Relaxed surfaces of MgPd5Ag2 (P2/m)

Miller indices refer to the conventional cell with roughly a = 4.8 Å, b = 2.8 Å, c = 9.3 Å, beta = 100.3°. A slab's termination, or an adsorbate's site, needn't be the most stable one. Unless it was free, the lattice is the bulk crystal's, which may come from another functional.

A (001) slab (2 Ag, 1 Mg and 5 Pd atoms), relaxed in r2SCAN with the first 4 atoms held:
8
Lattice="2.8606 0 0 0 4.7913 0 0 0 21.1804" pbc="T T F"
Pd 0 1.684 5.985
Pd 1.43 4.101 6.01
Mg 0 0 8.184
Pd 1.43 2.396 8.184
Pd 1.43 0.694 10.392
Pd 0 3.076 10.415
Ag 0 1.446 12.742
Ag 1.43 3.844 12.716

A (001) slab with H2O added as an adsorbate (8 Ag, 2 H, 4 Mg, 1 O and 20 Pd atoms), relaxed in r2SCAN with the first 16 atoms held:
35
Lattice="5.7211 4.7913 0 -5.7211 4.7913 0 0 0 21.1804" pbc="T T F"
Ag 0 1.443 5.947
Ag -2.861 6.234 5.947
Ag 0 6.234 5.947
Ag 2.861 6.234 5.947
Ag -4.291 3.841 5.959
Ag -1.43 3.841 5.959
Ag 1.43 3.841 5.959
Ag 4.291 3.841 5.959
Pd -2.861 3.083 8.263
Pd 0 3.083 8.263
Pd 2.861 3.083 8.263
Pd -4.291 5.472 8.29
Pd -1.43 5.472 8.29
Pd 1.43 5.472 8.29
Pd 4.291 5.472 8.29
Pd 0 7.874 8.263
Mg -0.001 0.009 10.503
Pd -1.429 2.408 10.48
Pd 1.446 2.394 10.492
Mg -2.859 4.807 10.519
Mg 0.005 4.801 10.505
Mg 2.863 4.801 10.511
Pd -1.445 7.181 10.495
Pd 1.429 7.195 10.481
Pd -0.012 1.714 12.68
Pd -4.293 4.116 12.66
Pd -1.416 4.115 12.664
Pd 1.429 4.128 12.664
Pd 4.304 4.13 12.664
Pd -2.845 6.524 12.729
Pd 0.022 6.505 12.684
Pd 2.867 6.506 12.686
H -4.013 6.098 15.116
O -3.05 6.187 15.101
H -2.723 5.28 15.154

A (001) slab with H2O added as an adsorbate (8 Ag, 2 H, 4 Mg, 1 O and 20 Pd atoms), relaxed in r2SCAN with the first 16 atoms held:
35
Lattice="5.7211 4.7913 0 -5.7211 4.7913 0 0 0 21.1804" pbc="T T F"
Pd 0 1.684 5.985
Pd -4.291 4.101 6.01
Pd -1.43 4.101 6.01
Pd 1.43 4.101 6.01
Pd 4.291 4.101 6.01
Pd -2.861 6.475 5.985
Pd 0 6.475 5.985
Pd 2.861 6.475 5.985
Mg 0 0 8.184
Pd -1.43 2.396 8.184
Pd 1.43 2.396 8.184
Mg -2.861 4.791 8.184
Mg 0 4.791 8.184
Mg 2.861 4.791 8.184
Pd -1.43 7.187 8.184
Pd 1.43 7.187 8.184
Pd -2.854 3.077 10.418
Pd -0.005 3.077 10.424
Pd 2.861 3.075 10.408
Pd -4.29 5.485 10.385
Pd -1.428 5.479 10.399
Pd 1.428 5.483 10.386
Pd 4.292 5.485 10.388
Pd -0.001 7.865 10.409
Ag 0.004 1.435 12.735
Ag -4.294 3.841 12.701
Ag 1.436 3.841 12.709
Ag 4.292 3.838 12.713
Ag -2.865 6.238 12.725
Ag 0.006 6.239 12.735
Ag 2.859 6.227 12.722
Ag -1.424 3.839 12.757
H -2.261 3.026 15.423
O -1.708 3.814 15.365
H -2.329 4.549 15.43

A (001) slab with NH3 added as an adsorbate (8 Ag, 3 H, 4 Mg, 1 N and 20 Pd atoms), relaxed in r2SCAN with the first 16 atoms held:
36
Lattice="5.7211 4.7913 0 -5.7211 4.7913 0 0 0 21.1804" pbc="T T F"
Ag 0 1.443 5.947
Ag -2.861 6.234 5.947
Ag 0 6.234 5.947
Ag 2.861 6.234 5.947
Ag -4.291 3.841 5.959
Ag -1.43 3.841 5.959
Ag 1.43 3.841 5.959
Ag 4.291 3.841 5.959
Pd -2.861 3.083 8.263
Pd 0 3.083 8.263
Pd 2.861 3.083 8.263
Pd -4.291 5.472 8.29
Pd -1.43 5.472 8.29
Pd 1.43 5.472 8.29
Pd 4.291 5.472 8.29
Pd 0 7.874 8.263
Mg 0 0.008 10.512
Pd -1.405 2.384 10.502
Pd 1.405 2.384 10.502
Mg -2.859 4.8 10.497
Mg 0 4.804 10.508
Mg 2.859 4.8 10.497
Pd -1.433 7.199 10.481
Pd 1.433 7.199 10.481
Pd -4.283 4.134 12.657
Pd 4.283 4.134 12.657
Pd -1.442 4.151 12.662
Pd 1.442 4.151 12.662
Pd -2.837 6.525 12.677
Pd 0 6.521 12.69
Pd 2.837 6.525 12.677
Pd 0 1.76 12.767
N 0 1.523 14.935
H 0 0.545 15.197
H -0.827 1.969 15.312
H 0.827 1.969 15.312

A (001) slab with NH3 added as an adsorbate (8 Ag, 3 H, 4 Mg, 1 N and 20 Pd atoms), relaxed in r2SCAN with the first 16 atoms held:
36
Lattice="5.7211 4.7913 0 -5.7211 4.7913 0 0 0 21.1804" pbc="T T F"
Pd 0 1.684 5.985
Pd -4.291 4.101 6.01
Pd -1.43 4.101 6.01
Pd 1.43 4.101 6.01
Pd 4.291 4.101 6.01
Pd -2.861 6.475 5.985
Pd 0 6.475 5.985
Pd 2.861 6.475 5.985
Mg 0 0 8.184
Pd -1.43 2.396 8.184
Pd 1.43 2.396 8.184
Mg -2.861 4.791 8.184
Mg 0 4.791 8.184
Mg 2.861 4.791 8.184
Pd -1.43 7.187 8.184
Pd 1.43 7.187 8.184
Pd -2.871 3.082 10.426
Pd 0.002 3.074 10.405
Pd 2.86 3.074 10.405
Pd -4.29 5.476 10.405
Pd -1.433 5.485 10.383
Pd 1.431 5.487 10.388
Pd 4.294 5.485 10.383
Pd 0.011 7.873 10.425
Ag -0.01 1.452 12.726
Ag -1.42 3.844 12.699
Ag 1.431 3.838 12.714
Ag 4.284 3.843 12.699
Ag -2.849 6.244 12.725
Ag -0.004 6.225 12.724
Ag 2.867 6.225 12.724
Ag -4.29 3.839 12.796
N -4.304 3.833 15.221
H -3.511 3.32 15.584
H -4.268 4.778 15.582
H 0.569 8.183 15.557
